Relaxed structures from a DFT study of W on Co's site at the basal ⟨a⟩ edge dislocation in Co (P63/mmc)

They can include metastable forms and reference structures, such as a clean host or a free molecule. Learned potentials proposed many of the starting structures, and made any amorphous part.

The defect in the dipole's cell (Co743W, net moment 1229.9 μB), relaxed in RPBE with the first 502 atoms held:
744
Lattice="39.1538 0 0 0.0682 24.4975 2.1788 0 0 8.7151" pbc="T T T"
Co 9.427 5.296 0.511
Co 12.111 5.293 0.528
Co 4.012 5.225 0.642
Co 6.728 5.303 0.561
Co 14.832 5.261 0.603
Co 38.115 0.956 0.746
Co 1.569 1.085 0.725
Co 4.181 1.202 0.7
Co 14.694 1.227 0.691
Co 6.795 1.272 0.68
Co 9.428 1.291 0.673
Co 12.07 1.279 0.676
Co 25.227 4.828 0.71
Co 27.77 4.785 0.712
Co 30.311 4.782 0.713
Co 32.853 4.818 0.712
Co 22.678 4.904 0.705
Co 35.397 4.888 0.71
Co 20.113 5.01 0.694
Co 37.952 4.985 0.704
Co 1.378 5.101 0.686
Co 17.511 5.135 0.667
Co 35.516 0.841 0.763
Co 5.88 9.446 0.857
Co 10.704 9.447 0.927
Co 8.297 9.457 0.914
Co 13.114 9.45 0.887
Co 8.098 3.301 1.234
Co 10.758 3.294 1.22
Co 2.815 3.167 1.345
Co 16.056 3.208 1.316
Co 5.452 3.277 1.287
Co 13.414 3.287 1.257
Co 31.605 2.765 1.446
Co 34.178 2.823 1.438
Co 36.756 2.914 1.421
Co 0.197 3.033 1.391
Co 18.688 3.068 1.37
Co 26.546 6.84 1.409
Co 29.05 6.818 1.407
Co 31.555 6.834 1.409
Co 24.046 6.899 1.417
Co 34.058 6.886 1.416
Co 21.556 6.989 1.432
Co 36.555 6.968 1.428
Co 39.034 7.077 1.449
Co 31.516 10.929 1.363
Co 33.972 10.98 1.388
Co 36.426 11.074 1.426
Co 36.335 15.195 1.408
Co 19.091 7.109 1.463
Co 2.326 7.209 1.496
Co 16.668 7.256 1.538
Co 38.873 11.199 1.466
Co 2.159 11.333 1.507
Co 16.831 11.371 1.524
Co 38.774 15.333 1.453
Co 2.073 15.455 1.482
Co 4.541 15.55 1.504
Co 7.018 15.61 1.521
Co 9.498 15.634 1.53
Co 11.977 15.621 1.527
Co 14.454 15.571 1.511
Co 4.726 7.351 1.606
Co 4.603 11.448 1.552
Co 7.053 11.51 1.598
Co 9.497 11.519 1.625
Co 11.937 11.513 1.614
Co 14.385 11.471 1.573
Co 7.105 7.394 1.748
Co 14.284 7.38 1.679
Co 9.499 7.357 1.81
Co 11.901 7.366 1.789
Co 8.084 5.301 2.708
Co 10.768 5.293 2.689
Co 13.466 5.29 2.739
Co 2.685 5.163 2.847
Co 16.184 5.202 2.819
Co 5.364 5.279 2.782
Co 24.104 8.946 2.848
Co 26.58 8.887 2.831
Co 29.059 8.865 2.824
Co 31.539 8.88 2.83
Co 34.017 8.931 2.846
Co 33.962 13.03 2.791
Co 36.408 13.135 2.837
Co 36.248 17.255 2.838
Co 36.815 0.895 2.934
Co 0.264 1.021 2.915
Co 2.875 1.147 2.892
Co 5.487 1.244 2.867
Co 16.001 1.18 2.883
Co 8.109 1.286 2.854
Co 10.75 1.288 2.852
Co 13.384 1.26 2.861
Co 26.499 4.802 2.89
Co 29.041 4.779 2.891
Co 31.582 4.795 2.891
Co 34.124 4.849 2.89
Co 23.953 4.862 2.887
Co 36.673 4.933 2.886
Co 0.084 5.042 2.875
Co 21.398 4.954 2.88
Co 18.818 5.07 2.862
Co 21.639 9.041 2.872
Co 36.488 9.019 2.867
Co 38.945 9.135 2.894
Co 19.189 9.169 2.905
Co 2.234 9.27 2.934
Co 38.848 13.268 2.879
Co 2.138 13.397 2.919
Co 38.682 17.392 2.898
Co 2 17.507 2.923
Co 4.494 17.596 2.936
Co 14.507 17.618 2.94
Co 6.996 17.656 2.944
Co 9.501 17.681 2.947
Co 12.005 17.668 2.946
Co 1.774 21.559 2.94
Co 4.356 21.657 2.92
Co 6.929 21.723 2.91
Co 12.077 21.736 2.91
Co 14.652 21.68 2.919
Co 9.502 21.751 2.907
Co 34.22 0.796 2.95
Co 16.754 9.315 2.956
Co 4.665 9.403 2.997
Co 14.325 9.43 3.032
Co 4.591 13.5 2.958
Co 14.402 13.522 2.971
Co 7.047 13.562 2.987
Co 9.499 13.581 2.998
Co 11.949 13.57 2.994
Co 35.703 21.3 3.024
Co 38.328 21.434 2.974
Co 9.501 9.449 3.107
Co 7.091 9.462 3.068
Co 11.908 9.45 3.091
Co 6.774 3.299 3.437
Co 9.428 3.297 3.399
Co 12.088 3.293 3.412
Co 1.503 3.099 3.549
Co 17.375 3.14 3.523
Co 4.133 3.23 3.496
Co 14.736 3.26 3.465
Co 32.892 2.789 3.622
Co 35.466 2.864 3.609
Co 38.051 2.971 3.586
Co 27.798 6.824 3.586
Co 30.302 6.821 3.586
Co 22.799 6.94 3.602
Co 25.295 6.865 3.591
Co 32.807 6.855 3.591
Co 35.308 6.923 3.6
Co 20.319 7.046 3.622
Co 37.798 7.02 3.615
Co 1.109 7.141 3.646
Co 32.744 10.949 3.552
Co 35.2 11.022 3.585
Co 37.65 11.134 3.625
Co 35.12 15.127 3.555
Co 37.553 15.265 3.612
Co 0.845 15.397 3.647
Co 3.142 19.59 3.646
Co 5.689 19.667 3.643
Co 8.231 19.712 3.642
Co 10.772 19.718 3.642
Co 13.314 19.685 3.644
Co 36.955 23.383 3.635
Co 0.411 23.512 3.613
Co 3.012 23.633 3.595
Co 5.606 23.722 3.579
Co 13.402 23.739 3.573
Co 15.998 23.662 3.589
Co 8.2 23.768 3.565
Co 10.802 23.773 3.561
Co 17.873 7.18 3.671
Co 3.531 7.281 3.721
Co 0.939 11.266 3.665
Co 18.051 11.304 3.68
Co 3.38 11.396 3.708
Co 15.61 11.429 3.727
Co 3.305 15.506 3.672
Co 5.779 15.585 3.692
Co 8.258 15.627 3.706
Co 10.738 15.632 3.709
Co 13.216 15.601 3.699
Co 37.147 19.369 3.677
Co 0.583 19.487 3.654
Co 34.343 23.275 3.661
Co 15.473 7.331 3.782
Co 5.828 11.487 3.755
Co 8.277 11.519 3.794
Co 10.717 11.517 3.803
Co 13.16 11.499 3.775
Co 5.916 7.396 3.861
Co 13.095 7.382 3.925
Co 8.299 7.373 3.97
Co 10.701 7.354 3.988
Co 6.728 5.302 4.919
Co 9.427 5.296 4.868
Co 12.111 5.294 4.886
Co 14.694 1.227 5.049
Co 6.795 1.272 5.037
Co 9.428 1.291 5.031
Co 12.07 1.279 5.034
Co 1.378 5.101 5.043
Co 17.511 5.135 5.024
Co 4.011 5.226 4.999
Co 14.831 5.261 4.96
Co 25.342 8.911 5.017
Co 27.82 8.871 5.004
Co 30.299 8.868 5.004
Co 32.779 8.901 5.016
Co 22.87 8.989 5.038
Co 35.254 8.971 5.035
Co 35.186 13.076 4.993
Co 37.628 13.2 5.037
Co 35.048 17.182 4.961
Co 35.516 0.841 5.121
Co 38.115 0.956 5.104
Co 1.569 1.085 5.083
Co 4.181 1.202 5.058
Co 25.227 4.828 5.067
Co 27.77 4.785 5.07
Co 30.311 4.782 5.07
Co 32.853 4.818 5.07
Co 22.678 4.904 5.063
Co 35.397 4.888 5.068
Co 20.113 5.01 5.052
Co 37.952 4.985 5.061
Co 20.412 9.102 5.065
Co 37.719 9.074 5.058
Co 1.014 9.201 5.09
Co 17.97 9.241 5.106
Co 3.45 9.34 5.14
Co 0.915 13.334 5.078
Co 3.363 13.453 5.117
Co 15.628 13.481 5.131
Co 37.459 17.326 5.054
Co 0.76 17.452 5.092
Co 3.245 17.555 5.109
Co 5.744 17.63 5.119
Co 13.257 17.647 5.123
Co 8.248 17.673 5.125
Co 10.753 17.679 5.126
Co 0.477 21.499 5.134
Co 3.067 21.612 5.108
Co 5.642 21.695 5.093
Co 8.215 21.742 5.087
Co 10.789 21.749 5.087
Co 13.364 21.713 5.092
Co 5.88 9.446 5.214
Co 15.539 9.382 5.171
Co 13.114 9.45 5.245
Co 5.819 13.536 5.153
Co 8.274 13.576 5.174
Co 10.724 13.579 5.176
Co 13.175 13.552 5.164
Co 37.018 21.367 5.176
Co 10.704 9.447 5.285
Co 8.297 9.457 5.272
Co 5.452 3.278 5.645
Co 8.099 3.301 5.591
Co 10.759 3.294 5.577
Co 13.414 3.287 5.615
Co 0.197 3.033 5.748
Co 18.688 3.068 5.727
Co 2.815 3.167 5.703
Co 16.056 3.208 5.674
Co 31.516 10.929 5.72
Co 33.972 10.98 5.746
Co 6.902 23.75 5.75
Co 9.5 23.775 5.739
Co 12.103 23.761 5.744
Co 31.605 2.765 5.803
Co 34.178 2.823 5.795
Co 36.756 2.914 5.778
Co 26.546 6.84 5.767
Co 29.05 6.818 5.765
Co 31.555 6.834 5.767
Co 24.046 6.899 5.774
Co 34.058 6.886 5.774
Co 21.556 6.989 5.789
Co 36.555 6.968 5.786
Co 19.091 7.109 5.82
Co 39.034 7.077 5.806
Co 36.426 11.074 5.784
Co 38.873 11.199 5.823
Co 36.335 15.195 5.766
Co 38.774 15.333 5.81
Co 2.073 15.455 5.839
Co 38.447 19.429 5.842
Co 1.865 19.542 5.828
Co 4.416 19.633 5.823
Co 6.96 19.694 5.821
Co 9.501 19.72 5.82
Co 12.043 19.706 5.822
Co 14.587 19.655 5.824
Co 35.649 23.324 5.827
Co 38.261 23.447 5.803
Co 1.712 23.575 5.783
Co 4.309 23.683 5.766
Co 14.7 23.706 5.76
Co 2.326 7.209 5.854
Co 16.668 7.256 5.895
Co 2.159 11.333 5.865
Co 4.603 11.448 5.91
Co 16.831 11.371 5.882
Co 14.385 11.471 5.93
Co 4.541 15.55 5.861
Co 7.018 15.61 5.879
Co 9.498 15.634 5.888
Co 11.977 15.621 5.884
Co 14.454 15.571 5.869
Co 35.831 19.305 5.878
Co 4.726 7.352 5.964
Co 14.284 7.38 6.036
Co 7.053 11.51 5.956
Co 9.497 11.519 5.982
Co 11.937 11.513 5.972
Co 7.105 7.393 6.106
Co 11.901 7.366 6.147
Co 9.498 7.357 6.167
Co 10.768 5.293 7.047
Co 5.364 5.28 7.14
Co 8.084 5.301 7.065
Co 13.467 5.29 7.097
Co 33.962 13.03 7.148
Co 2.875 1.147 7.249
Co 5.487 1.244 7.225
Co 16.001 1.18 7.24
Co 8.109 1.286 7.211
Co 10.75 1.288 7.21
Co 13.385 1.26 7.218
Co 26.499 4.802 7.247
Co 29.041 4.779 7.249
Co 31.582 4.795 7.249
Co 34.124 4.849 7.248
Co 23.953 4.862 7.244
Co 36.673 4.933 7.244
Co 0.084 5.042 7.233
Co 21.398 4.954 7.237
Co 18.818 5.07 7.22
Co 2.685 5.163 7.205
Co 16.184 5.202 7.176
Co 24.104 8.946 7.205
Co 26.58 8.887 7.188
Co 29.059 8.865 7.181
Co 31.539 8.88 7.188
Co 34.017 8.931 7.204
Co 21.639 9.041 7.229
Co 36.488 9.019 7.225
Co 36.408 13.135 7.194
Co 38.848 13.268 7.237
Co 36.248 17.255 7.195
Co 34.22 0.796 7.308
Co 36.815 0.895 7.292
Co 0.264 1.021 7.273
Co 38.945 9.135 7.252
Co 19.189 9.169 7.262
Co 2.234 9.27 7.291
Co 16.754 9.314 7.314
Co 2.138 13.397 7.276
Co 4.591 13.5 7.315
Co 14.402 13.522 7.328
Co 7.047 13.562 7.345
Co 38.682 17.392 7.256
Co 2 17.507 7.28
Co 4.494 17.596 7.293
Co 14.507 17.618 7.297
Co 6.996 17.656 7.302
Co 9.501 17.681 7.305
Co 12.005 17.668 7.304
Co 38.328 21.434 7.332
Co 1.774 21.558 7.298
Co 4.356 21.658 7.278
Co 6.929 21.723 7.268
Co 12.077 21.736 7.267
Co 14.652 21.68 7.276
Co 9.502 21.751 7.265
Co 4.665 9.403 7.354
Co 14.325 9.43 7.389
Co 7.091 9.461 7.426
Co 11.908 9.45 7.449
Co 9.499 13.581 7.356
Co 11.949 13.57 7.351
Co 35.703 21.3 7.382
Co 9.501 9.449 7.464
Co 6.773 3.299 7.794
Co 9.428 3.296 7.756
Co 12.088 3.293 7.769
Co 14.736 3.26 7.823
Co 38.051 2.971 7.944
Co 1.503 3.099 7.906
Co 17.375 3.14 7.881
Co 4.133 3.23 7.853
Co 27.798 6.824 7.944
Co 30.302 6.821 7.944
Co 25.295 6.865 7.948
Co 32.807 6.855 7.948
Co 32.744 10.949 7.909
Co 35.2 11.022 7.943
Co 35.12 15.127 7.912
Co 5.605 23.722 7.937
Co 13.402 23.739 7.93
Co 15.998 23.662 7.947
Co 8.2 23.768 7.922
Co 10.802 23.773 7.919
Co 32.892 2.789 7.979
Co 35.466 2.864 7.967
Co 22.799 6.94 7.959
Co 35.308 6.923 7.958
Co 20.319 7.046 7.98
Co 37.798 7.02 7.973
Co 1.109 7.141 8.003
Co 17.873 7.18 8.028
Co 37.65 11.134 7.982
Co 0.939 11.266 8.022
Co 18.051 11.304 8.037
Co 37.553 15.265 7.969
Co 0.845 15.397 8.005
Co 3.305 15.506 8.03
Co 5.779 15.585 8.049
Co 37.147 19.368 8.035
Co 0.583 19.487 8.012
Co 3.142 19.59 8.003
Co 5.689 19.667 8
Co 8.231 19.712 7.999
Co 10.772 19.718 8
Co 13.314 19.685 8.001
Co 34.343 23.275 8.018
Co 36.955 23.383 7.993
Co 0.411 23.512 7.971
Co 3.012 23.633 7.953
Co 3.531 7.281 8.078
Co 15.473 7.33 8.139
Co 3.38 11.396 8.066
Co 15.61 11.429 8.085
Co 5.828 11.487 8.112
Co 13.16 11.5 8.132
Co 8.258 15.627 8.063
Co 10.738 15.632 8.067
Co 13.216 15.601 8.056
Co 5.916 7.397 8.218
Co 8.276 11.519 8.152
Co 10.717 11.517 8.16
Co 8.298 7.372 8.327
Co 10.701 7.354 8.346
Co 13.095 7.382 8.282
Co 35.186 13.076 9.35
Co 35.048 17.182 9.318
Co 25.342 8.911 9.374
Co 27.82 8.871 9.362
Co 30.299 8.868 9.361
Co 32.779 8.901 9.373
Co 22.87 8.989 9.395
Co 35.254 8.971 9.392
Co 20.412 9.102 9.423
Co 37.719 9.074 9.416
Co 1.014 9.201 9.448
Co 37.628 13.2 9.395
Co 0.915 13.334 9.435
Co 37.459 17.326 9.411
Co 0.76 17.452 9.449
Co 5.642 21.695 9.45
Co 8.215 21.742 9.444
Co 10.789 21.749 9.444
Co 13.364 21.713 9.449
Co 17.97 9.241 9.464
Co 3.45 9.34 9.498
Co 15.539 9.382 9.529
Co 3.363 13.453 9.475
Co 5.819 13.536 9.511
Co 15.628 13.481 9.489
Co 8.274 13.576 9.531
Co 10.724 13.579 9.534
Co 13.175 13.551 9.521
Co 3.245 17.555 9.466
Co 5.744 17.63 9.477
Co 13.257 17.647 9.48
Co 8.248 17.673 9.482
Co 10.753 17.679 9.484
Co 37.018 21.367 9.533
Co 0.477 21.499 9.492
Co 3.066 21.612 9.465
Co 1.712 23.575 10.14
Co 4.309 23.683 10.124
Co 6.902 23.75 10.108
Co 14.7 23.706 10.117
Co 9.5 23.776 10.097
Co 12.103 23.761 10.102
Co 35.831 19.305 10.236
Co 38.447 19.429 10.2
Co 1.865 19.542 10.185
Co 4.416 19.632 10.18
Co 6.96 19.694 10.178
Co 9.501 19.72 10.178
Co 12.043 19.706 10.179
Co 14.587 19.655 10.181
Co 35.649 23.324 10.184
Co 38.261 23.447 10.16
Co 19.923 0.987 0.741
Co 17.308 1.121 0.717
Co 27.726 0.736 0.794
Co 30.327 0.727 0.793
Co 25.125 0.775 0.778
Co 32.924 0.762 0.779
Co 22.528 0.866 0.762
Co 24.243 15.074 1.34
Co 29.032 2.75 1.448
Co 23.881 2.839 1.432
Co 26.456 2.774 1.444
Co 21.294 2.94 1.408
Co 26.616 10.934 1.365
Co 29.066 10.918 1.357
Co 24.161 10.993 1.392
Co 21.71 11.097 1.434
Co 21.818 15.223 1.415
Co 19.27 11.234 1.478
Co 19.379 15.366 1.458
Co 16.924 15.485 1.488
Co 29.081 17.147 2.546
Co 26.685 17.111 2.589
Co 31.479 17.116 2.583
Co 29.071 12.98 2.728
Co 31.512 12.983 2.747
Co 24.3 17.078 2.738
Co 33.857 17.119 2.71
Co 24.18 13.038 2.796
Co 26.63 12.984 2.75
Co 21.735 13.157 2.84
Co 21.915 17.289 2.846
Co 23.829 0.813 2.95
Co 21.227 0.922 2.929
Co 18.616 1.056 2.908
Co 19.297 13.302 2.887
Co 16.854 13.429 2.931
Co 19.475 17.422 2.902
Co 17.001 17.535 2.926
Co 17.232 21.588 2.936
Co 26.423 0.747 2.967
Co 29.027 0.725 2.973
Co 31.627 0.74 2.966
Co 22.471 21.318 3.018
Co 19.831 21.467 2.967
Co 25.102 21.241 3.109
Co 27.745 21.207 3.124
Co 30.415 21.202 3.126
Co 33.065 21.208 3.081
Co 27.874 15.049 3.434
Co 30.279 15.046 3.434
Co 27.842 10.921 3.537
Co 30.291 10.92 3.536
Co 25.463 15.044 3.486
Co 32.692 15.042 3.481
Co 25.169 2.802 3.618
Co 27.744 2.755 3.625
Co 30.319 2.752 3.626
Co 22.59 2.884 3.601
Co 19.995 3.001 3.57
Co 22.934 11.04 3.591
Co 25.389 10.958 3.554
Co 20.489 11.163 3.635
Co 23.023 15.132 3.565
Co 20.598 15.298 3.618
Co 15.86 19.616 3.646
Co 21.21 23.408 3.628
Co 18.599 23.546 3.606
Co 18.153 15.429 3.654
Co 15.691 15.532 3.679
Co 34.491 19.244 3.732
Co 21.002 19.399 3.674
Co 18.416 19.518 3.653
Co 26.456 23.237 3.678
Co 29.09 23.207 3.683
Co 31.727 23.22 3.678
Co 23.823 23.3 3.659
Co 23.643 19.244 3.751
Co 26.415 19.201 3.84
Co 29.084 19.206 3.849
Co 31.77 19.197 3.81
Co 27.88 17.139 4.732
Co 30.283 17.136 4.733
Co 25.494 17.109 4.824
Co 32.669 17.101 4.816
Co 27.852 12.979 4.913
Co 30.291 12.979 4.912
Co 32.737 12.999 4.946
Co 25.404 13.005 4.951
Co 22.956 13.092 5
Co 20.517 13.23 5.043
Co 23.108 17.192 4.974
Co 30.328 0.727 5.149
Co 25.127 0.775 5.136
Co 32.924 0.763 5.137
Co 22.528 0.864 5.118
Co 19.922 0.989 5.098
Co 17.308 1.121 5.074
Co 18.077 13.368 5.088
Co 20.698 17.356 5.06
Co 18.241 17.482 5.096
Co 15.755 17.579 5.112
Co 18.526 21.531 5.128
Co 15.94 21.639 5.104
Co 27.726 0.732 5.151
Co 34.385 21.243 5.231
Co 23.774 21.254 5.238
Co 21.137 21.399 5.167
Co 26.429 21.209 5.297
Co 29.087 21.207 5.31
Co 31.744 21.199 5.287
Co 26.67 15.035 5.63
Co 31.484 15.039 5.631
Co 29.076 15.051 5.606
Co 26.616 10.934 5.722
Co 29.066 10.918 5.714
Co 24.162 10.992 5.749
Co 24.246 15.085 5.7
Co 33.905 15.072 5.696
Co 23.881 2.838 5.789
Co 26.457 2.774 5.801
Co 29.032 2.75 5.805
Co 21.294 2.941 5.766
Co 21.71 11.098 5.792
Co 19.269 11.234 5.836
Co 21.814 15.218 5.775
Co 19.377 15.364 5.817
Co 16.923 15.484 5.846
Co 19.701 19.461 5.84
Co 17.135 19.57 5.828
Co 25.135 23.246 5.845
Co 33.037 23.241 5.85
Co 22.518 23.349 5.821
Co 19.903 23.48 5.795
Co 17.297 23.609 5.776
Co 22.3 19.329 5.868
Co 27.77 23.217 5.861
Co 30.411 23.212 5.86
Co 25.031 19.22 5.952
Co 27.757 19.202 6.016
Co 30.427 19.201 6.017
Co 33.131 19.204 5.953
Co 26.684 17.104 6.94
Co 29.081 17.146 6.903
Co 31.479 17.115 6.94
Co 26.633 12.982 7.106
Co 29.072 12.98 7.086
Co 31.513 12.982 7.104
Co 24.306 17.138 7.077
Co 33.858 17.12 7.068
Co 24.176 13.038 7.152
Co 21.735 13.159 7.201
Co 19.298 13.301 7.245
Co 21.914 17.285 7.206
Co 26.424 0.747 7.322
Co 29.028 0.728 7.33
Co 31.628 0.741 7.323
Co 23.828 0.813 7.305
Co 21.225 0.926 7.286
Co 18.616 1.057 7.266
Co 16.854 13.429 7.289
Co 19.476 17.423 7.26
Co 17.001 17.534 7.284
Co 19.827 21.469 7.324
Co 17.231 21.589 7.293
Co 33.065 21.208 7.439
Co 22.445 21.33 7.37
Co 25.104 21.211 7.455
Co 27.761 21.203 7.48
Co 30.418 21.204 7.483
Co 25.458 15.025 7.83
Co 27.872 15.047 7.795
Co 30.279 15.045 7.791
Co 32.692 15.042 7.839
Co 19.995 3.002 7.928
Co 27.842 10.921 7.895
Co 30.291 10.92 7.894
Co 22.934 11.039 7.949
Co 25.389 10.957 7.911
Co 23.033 15.151 7.918
Co 25.169 2.801 7.976
Co 27.744 2.756 7.982
Co 30.319 2.753 7.984
Co 22.59 2.885 7.958
Co 20.489 11.163 7.993
Co 20.6 15.296 7.977
Co 18.153 15.428 8.011
Co 15.691 15.532 8.037
Co 23.624 19.267 8.049
Co 20.998 19.401 8.031
Co 18.416 19.518 8.011
Co 15.859 19.616 8.004
Co 26.449 23.23 8.03
Co 29.088 23.21 8.041
Co 31.727 23.22 8.035
Co 23.83 23.299 8.007
Co 21.211 23.414 7.987
Co 18.598 23.547 7.964
Co 26.426 19.182 8.145
Co 34.492 19.244 8.089
Co 29.087 19.209 8.203
Co 31.77 19.197 8.171
Co 27.883 17.147 9.094
Co 30.284 17.134 9.089
Co 25.508 17.039 9.166
Co 32.669 17.101 9.173
Co 25.406 13.001 9.307
Co 27.852 12.979 9.27
Co 30.291 12.979 9.269
Co 32.737 12.998 9.304
Co 23.12 17.208 9.331
Co 22.954 13.094 9.354
Co 20.517 13.231 9.401
Co 18.077 13.369 9.446
Co 20.704 17.358 9.417
Co 18.243 17.483 9.453
Co 15.756 17.579 9.47
Co 21.135 21.403 9.527
Co 18.526 21.532 9.486
Co 15.94 21.639 9.462
Co 26.455 21.236 9.626
Co 31.742 21.198 9.645
Co 34.385 21.243 9.588
Co 23.744 21.294 9.564
Co 29.089 21.212 9.668
Co 26.671 15.037 9.995
Co 31.484 15.038 9.989
Co 29.077 15.052 9.963
Co 33.905 15.071 10.053
Co 17.296 23.609 10.134
Co 22.295 19.337 10.229
Co 19.701 19.461 10.197
Co 17.134 19.57 10.185
Co 25.137 23.245 10.21
Co 27.774 23.228 10.223
Co 30.412 23.213 10.218
Co 33.038 23.241 10.207
Co 22.513 23.361 10.185
Co 19.902 23.482 10.153
W 25.016 19.237 10.293
Co 33.135 19.204 10.309
Co 27.774 19.209 10.379
Co 30.422 19.201 10.374
